Relaxed structures from a DFT study of these cases:
- a 2-atom Pd cluster on bare NiSi(010), in the setting Pnma, whose b is the shortest axis
- a single Pd adatom on bare NiSi(010), in the setting Pnma, whose b is the shortest axis
- a 3-atom Pd cluster on bare NiSi(010), in the setting Pnma, whose b is the shortest axis

They can include metastable forms and reference structures, such as a clean host or a free molecule. Learned potentials proposed many of the starting structures, and made any amorphous part.

A slab (Ni40Pd3Si40), relaxed in RPBE with the first 32 atoms held:
83
Lattice="10.1792 0 0 0 11.0949 0 0 0 25.1" pbc="T T F"
Si 4.181 0.468 2
Si 9.271 0.468 2
Si 1.636 2.305 2
Si 6.726 2.305 2
Ni 5.048 3.819 2
Ni 10.138 3.819 2
Ni 2.504 4.502 2
Ni 7.593 4.502 2
Si 4.181 6.016 2
Si 9.271 6.016 2
Si 1.636 7.853 2
Si 6.726 7.853 2
Ni 5.048 9.367 2
Ni 10.138 9.367 2
Ni 2.504 10.049 2
Ni 7.593 10.049 2
Ni 2.586 1.046 3.674
Ni 7.676 1.046 3.674
Ni 0.041 1.728 3.674
Ni 5.131 1.728 3.674
Si 3.453 3.242 3.674
Si 8.543 3.242 3.674
Si 0.908 5.079 3.674
Si 5.998 5.079 3.674
Ni 2.586 6.593 3.674
Ni 7.676 6.593 3.674
Ni 0.041 7.276 3.674
Ni 5.131 7.276 3.674
Si 3.453 8.79 3.674
Si 8.543 8.79 3.674
Si 0.908 10.627 3.674
Si 5.998 10.627 3.674
Si 4.136 0.412 5.34
Si 9.3 0.407 5.347
Si 6.739 2.379 5.326
Si 1.636 2.319 5.362
Ni 5.035 3.9 5.412
Ni 10.121 3.862 5.423
Ni 2.478 4.546 5.383
Si 9.245 6.077 5.448
Ni 5.019 9.317 5.424
Ni 10.13 9.299 5.439
Ni 2.47 9.983 5.422
Ni 7.585 9.98 5.44
Ni 7.555 4.559 5.455
Si 4.185 6.109 5.463
Si 1.633 7.741 5.48
Si 6.733 7.76 5.526
Ni 7.696 1.048 6.911
Ni 5.137 1.736 6.862
Ni 0.092 1.66 6.988
Si 3.445 3.281 7.018
Ni 2.615 1.103 7.067
Si 8.564 3.209 7.072
Si 0.95 10.56 7.124
Si 5.972 10.647 7.074
Ni 2.635 6.562 7.165
Ni 0.045 7.106 7.162
Si 1.045 4.827 7.34
Ni 5.142 7.257 7.271
Si 3.409 8.86 7.272
Si 8.747 8.994 7.324
Si 5.872 5.017 7.362
Ni 7.629 6.618 7.39
Ni 4.91 3.425 8.824
Ni 7.443 4.129 8.782
Ni 7.578 10.389 8.782
Si 4.247 0.882 8.882
Si 6.62 1.892 8.874
Ni 10.046 3.396 8.875
Si 9.171 5.588 8.883
Si 6.604 8.2 8.915
Ni 4.98 9.76 8.855
Ni 2.496 10.343 8.924
Ni 2.346 3.459 8.957
Si 8.944 1.268 9.063
Si 3.662 5.366 9.12
Si 1.293 1.349 9.152
Ni 10.158 10.388 9.164
Pd 3.53 7.728 9.501
Pd 8.992 7.92 9.516
Pd 1.236 6.082 9.566
Si 1.254 8.512 9.734
